Relaxed point defects in InGa7Sb8 (F-43m)

Each is one defect in a periodic cell, named by the atoms that it adds and removes. Nearby atoms may have rearranged, and its site needn't be the most stable one. Unless it was free, the lattice is the bulk crystal's, which may come from another functional.

Sr in place of one In atom (Ga28In3Sb32Sr, charge -1), loosely relaxed in r2SCAN+rVV10:
64
Lattice="0 12.3171 0 -12.3171 0 0 0 0 12.3171" pbc="T T T"
Sr -12.072 11.478 0.733
Sb -1.508 1.619 1.441
Sb -7.723 1.607 1.482
Sb -10.78 4.658 1.507
Sb -7.676 7.695 1.506
Sb -1.565 7.765 1.453
Sb -4.597 10.834 1.489
Sb -4.494 4.527 1.612
Sb -9.94 9.973 2.348
Ga -3.069 0.148 2.988
Ga -0.085 3.156 3.011
Ga -9.234 6.188 3.047
Ga -6.181 9.306 3.014
Ga -9.224 0.123 3.098
Ga -6.188 3.108 3.06
Ga -3.082 6.239 3.051
Ga -0.047 9.148 3.17
Sb -1.614 4.642 4.548
Sb -10.841 1.638 4.574
Sb -4.598 1.627 4.554
Sb -7.716 4.647 4.601
Sb -4.66 7.756 4.558
Sb -7.685 10.827 4.604
Sb -1.564 10.858 4.557
Sb -10.748 7.662 4.663
Ga -12.315 0.037 6.123
Ga -9.239 3.088 6.14
Ga -3.106 3.134 6.114
Ga -6.167 6.197 6.122
Ga -3.07 9.249 6.074
Ga -9.229 9.287 6.126
In -6.077 0.019 6.245
In -12.293 6.039 6.264
Sb -1.566 1.583 7.645
Sb -4.653 4.648 7.67
Sb -7.722 7.722 7.668
Sb -1.614 7.745 7.674
Sb -10.779 10.82 7.662
Sb -7.782 1.585 7.75
Sb -4.517 10.684 7.761
Sb -10.72 4.457 7.854
Ga -0.095 9.308 9.142
Ga -3.116 0.067 9.186
Ga -6.217 3.125 9.2
Ga -9.259 6.19 9.219
Ga -3.113 6.197 9.195
Ga -6.198 9.256 9.214
Ga -9.352 0.1 9.281
Ga -0.032 2.982 9.335
Sb -1.561 10.881 10.636
Sb -4.667 1.583 10.734
Sb -7.791 4.586 10.722
Sb -1.564 4.665 10.74
Sb -10.853 7.756 10.684
Sb -4.606 7.765 10.697
Sb -7.726 10.833 10.723
Sb -10.958 1.396 10.936
Ga -9.345 3.054 12.22
Ga -9.206 9.199 12.208
Ga -3.076 9.338 12.166
Ga -6.183 0.028 12.293
Ga -3.068 3.079 12.258
In -6.07 6.058 12.302
Ga 0.001 6.192 12.283

Sr in place of one In atom (Ga28In3Sb32Sr, charge +1), relaxed in r2SCAN+rVV10:
64
Lattice="0 12.3171 0 -12.3171 0 0 0 0 12.3171" pbc="T T T"
Sr -12.285 10.936 0.006
Ga -2.925 3.015 0.061
Ga -9.071 9.255 0.062
Sb -1.362 1.316 1.365
Sb -7.607 1.687 1.471
Sb -10.786 4.642 1.538
Sb -1.489 7.805 1.487
Sb -4.607 10.844 1.542
Sb -4.428 4.547 1.624
Sb -7.649 7.616 1.556
Sb -10.14 10.549 2.171
Ga -0.075 3.028 2.928
Ga -3.033 0.137 3.025
Ga -6.145 9.239 3.001
Ga -6.114 3.167 3.11
Ga -9.247 6.181 3.087
Ga -3.075 6.301 3.065
Ga -9.128 0.428 3.187
Ga -12.267 9.256 3.192
Sb -1.638 4.555 4.43
Sb -7.833 10.686 4.469
Sb -4.589 1.597 4.584
Sb -7.701 4.663 4.634
Sb -4.627 7.78 4.628
Sb -1.543 10.846 4.601
Sb -10.831 1.73 4.69
Sb -10.752 7.674 4.659
Ga -12.299 0.027 6.132
Ga -3.115 3.164 6.114
In -12.299 5.934 6.137
Ga -6.15 6.201 6.146
Ga -2.999 9.242 6.146
In -6.148 12.223 6.135
Ga -9.201 3.165 6.247
Ga -9.276 9.259 6.185
Sb -1.483 1.679 7.608
Sb -7.735 1.55 7.729
Sb -4.639 4.664 7.698
Sb -1.559 7.624 7.657
Sb -7.686 7.754 7.686
Sb -10.767 10.856 7.7
Sb -4.487 10.691 7.809
Sb -10.709 4.556 7.902
Ga -3.211 0.409 9.109
Ga -0.069 9.264 9.083
Ga -6.249 3.164 9.197
Ga -3.092 6.183 9.244
Ga -9.316 0.137 9.314
Ga -9.267 6.309 9.265
Ga -6.181 9.26 9.272
Ga -12.283 3.011 9.378
Sb -2.135 10.589 10.181
Sb -7.901 4.559 10.702
Sb -4.695 1.722 10.821
Sb -1.541 4.643 10.782
Sb -4.653 7.683 10.75
Sb -10.836 7.862 10.835
Sb -7.699 10.855 10.76
Sb -10.981 1.343 10.977
Ga -6.135 0.025 12.296
Ga -9.38 3.015 12.273
In -6.129 5.933 12.288
Ga -12.306 6.178 12.304
Ga -3.186 9.264 12.267

Sr in place of one In atom (Ga28In3Sb32Sr, atomic moments summing to 0.5 μB), loosely relaxed in r2SCAN+rVV10:
64
Lattice="0 12.3171 0 -12.3171 0 0 0 0 12.3171" pbc="T T T"
Ga -2.957 2.985 0
Sr -12.072 11.119 0.313
Sb -1.375 1.407 1.411
Sb -7.672 1.64 1.475
Sb -10.786 4.655 1.521
Sb -1.537 7.786 1.463
Sb -4.606 10.84 1.514
Sb -4.443 4.496 1.6
Sb -7.625 7.64 1.551
Sb -9.989 10.176 2.332
Ga -3.055 0.139 3.002
Ga -0.075 3.09 2.972
Ga -3.085 6.254 3.043
Ga -6.15 9.279 3.031
Ga -9.229 0.266 3.099
Ga -6.16 3.138 3.077
Ga -9.245 6.192 3.068
Ga -0.023 9.191 3.196
Sb -1.614 4.61 4.485
Sb -7.76 10.778 4.543
Sb -4.584 1.63 4.557
Sb -10.839 1.68 4.635
Sb -7.714 4.656 4.616
Sb -4.634 7.751 4.594
Sb -1.568 10.847 4.587
Sb -10.751 7.671 4.675
Ga 0.001 0.034 6.128
Ga -3.1 3.163 6.11
Ga -6.165 6.2 6.135
Ga -3.043 9.241 6.123
In -6.133 0.018 6.168
Ga -9.217 3.119 6.192
In -12.305 6.002 6.221
Ga -9.247 9.279 6.164
Sb -1.543 1.622 7.627
Sb -4.648 4.659 7.68
Sb -7.708 7.735 7.687
Sb -1.587 7.704 7.696
Sb -4.583 10.687 7.716
Sb -10.779 10.842 7.684
Sb -7.765 1.579 7.759
Sb -10.716 4.499 7.878
Ga -3.257 0.208 9.059
Ga -0.1 9.331 9.148
Ga -6.233 3.162 9.207
Ga -3.106 6.189 9.222
Ga -9.275 6.253 9.248
Ga -9.351 0.123 9.301
Ga -0.014 2.998 9.348
Ga -6.193 9.262 9.251
Sb -1.822 10.859 10.447
Sb -7.841 4.593 10.718
Sb -4.608 7.748 10.724
Sb -7.724 10.847 10.745
Sb -4.684 1.642 10.759
Sb -1.561 4.647 10.766
Sb -10.855 7.821 10.766
Sb -10.974 1.394 10.96
Ga -9.353 3.048 12.245
Ga -3.109 9.337 12.205
Ga -6.163 0.029 12.292
In -6.062 5.996 12.291
Ga 0.001 6.186 12.293
Ga -9.104 9.185 12.298
